Relaxed surfaces of VAg3O4 (I-42m)

Miller indices refer to the conventional cell with roughly a = 5.0 Å, c = 9.7 Å. A slab's termination, or an adsorbate's site, needn't be the most stable one. Unless it was free, the lattice is the bulk crystal's, which may come from another functional.

A (112) slab (12 Ag, 16 O and 4 V atoms), relaxed in r2SCAN with the first 12 atoms held:
32
Lattice="6.0333 0 0 0 7.0362 0 0 0 25.4358" pbc="T T F"
V 1.93 0 10.716
Ag 4.947 1.759 10.716
Ag 1.93 3.518 10.716
Ag 4.947 5.277 10.716
O 1.914 0 12.44
O 5.107 2.109 12.996
O 1.506 3.518 13.008
O 5.107 4.928 12.996
Ag 5.912 0 13.574
Ag 2.896 1.759 13.574
V 5.912 3.518 13.574
Ag 2.896 5.277 13.574
O 3.673 2.08 7.172
O 3.673 4.956 7.172
Ag 3.733 0 7.42
O 0.004 3.518 7.581
V 4.368 3.518 7.852
Ag 1.617 2.025 8.002
Ag 1.617 5.011 8.002
O 4.033 3.518 9.545
O 3.541 0 10.148
O 1.114 1.41 10.129
O 1.114 5.626 10.129
O 5.872 3.518 15.299
O 5.839 0 15.914
O 3.34 1.425 15.918
O 3.34 5.611 15.918
Ag 1.146 1.816 15.996
Ag 1.146 5.22 15.996
Ag 3.489 3.518 16.055
V 4.198 0 16.539
O 4.235 0 18.132

A (110) slab (9 Ag, 12 O and 3 V atoms), relaxed in r2SCAN with the first 10 atoms held:
24
Lattice="6.0333 0 0 -1.9304 5.7162 0 0 0 25.1143" pbc="T T F"
Ag 3.017 0 10.798
Ag -0.965 2.858 10.798
O 2.857 2.28 11.148
Ag 0 0 12.557
O 0.424 2.291 12.557
V 2.051 2.858 12.557
O 2.068 4.581 12.557
O 2.857 2.28 13.967
Ag 3.017 0 14.316
Ag -0.965 2.858 14.316
O -1.237 5.179 7.52
Ag -0.542 3.328 7.975
V 0.075 0.087 8.964
O 0.395 1.806 8.999
O 2.5 5.481 9.011
Ag 2.007 3.386 9.251
O -1.126 5.154 10.407
O -1.126 5.154 14.707
Ag 2.007 3.386 15.863
O 0.395 1.806 16.115
O 2.5 5.481 16.103
V 0.075 0.087 16.15
Ag -0.542 3.328 17.14
O -1.237 5.179 17.594

A (213) slab (18 Ag, 24 O and 6 V atoms), relaxed in r2SCAN with the first 18 atoms held:
48
Lattice="6.0333 0 0 2.0515 10.9345 0 0 0 26.3457" pbc="T T F"
O 3.558 5.446 11.338
Ag 4.947 3.6 11.425
O 7.158 6.809 11.695
O 3.966 8.99 11.709
V 1.93 5.298 11.885
Ag 4.947 6.995 12.345
Ag 1.93 8.693 12.804
O 7.158 10.88 12.797
O 1.506 1.303 13.177
Ag 4.947 10.391 13.264
O 5.107 2.666 13.534
O 1.914 4.847 13.548
V 5.912 1.155 13.724
Ag 2.896 2.853 14.184
Ag 5.912 4.55 14.644
O 5.107 6.737 14.637
O 7.54 8.094 15.016
Ag 2.896 6.248 15.103
O 2.852 1.372 7.509
O 5.19 2.847 7.576
Ag 0.711 1.349 7.808
O 2.697 4.084 8.132
V 3.625 2.624 8.278
Ag 6.531 4.019 8.818
Ag 3.244 5.968 8.766
O 3.503 8.001 9.126
Ag 7.406 8.185 9.718
O 5.783 9.573 9.693
O 3.212 10.75 9.712
O 3.757 2.227 10.005
V 4.137 9.331 10.02
Ag 5.105 0.5 10.195
Ag 1.564 1.824 10.724
O 1.126 4.075 10.988
O 5.828 0.757 15.435
Ag 2.996 9.796 15.441
O 5.146 9.4 15.526
V 5.949 7.873 15.609
O 3.883 4.237 15.728
Ag 3.485 0.548 16.073
Ag 0.937 2.381 16.568
O 6.043 7.345 17.255
O 2.999 2.154 17.409
V 3.844 3.658 17.354
Ag 7.002 5.231 17.395
O 5.457 3.509 17.86
Ag 4.278 6.426 17.866
O 2.967 4.852 18.303

A (101) slab (18 Ag, 24 O and 6 V atoms), relaxed in r2SCAN with the first 18 atoms held:
48
Lattice="6.0333 0 0 -1.9304 9.0655 0 0 0 27.8699" pbc="T T F"
Ag 3.982 3.659 11.717
Ag 0 8.192 11.717
O 1.125 1.128 12.597
O 3.176 5.66 12.597
Ag 4.947 0.492 12.826
Ag 0.965 5.024 12.826
O 3.558 2.214 13.495
O -0.424 6.747 13.495
V 1.93 1.857 13.935
V 3.982 6.39 13.935
O 1.125 3.316 14.375
O 3.176 7.848 14.375
Ag 4.947 3.222 15.044
Ag 0.965 7.755 15.044
O 1.914 0.77 15.272
O 3.966 5.303 15.272
Ag 5.912 0.055 16.153
Ag 1.93 4.588 16.153
O -0.39 4.64 8.128
O 2.882 0.281 8.207
Ag 1.908 7.454 8.209
Ag 3.616 4.232 8.698
O 5.382 1.357 8.909
Ag -1.292 8.705 8.947
O 1.963 5.591 9.24
V 3.792 1.009 9.469
V 0.241 5.325 9.499
O -0.568 6.844 9.825
O 2.981 2.438 9.974
Ag 0.733 2.092 10.551
Ag 3.261 7.066 10.79
O 1.966 8.99 10.838
O 0.021 4.289 10.869
O 4.991 1.985 16.972
Ag -0.993 6.34 16.996
O 1.258 6.636 17.062
Ag 2.717 1.904 17.197
O 1.21 3.362 18.001
O 3.61 7.713 18.139
V -0.395 2.792 18.367
V 1.921 7.526 18.409
O 1.168 9.027 18.495
O 4.618 4.182 18.747
Ag 1.047 0.218 19.027
Ag 2.632 4.769 19.308
Ag -0.156 5.601 19.64
O -0.337 1.751 19.655
O 1.633 6.661 19.906
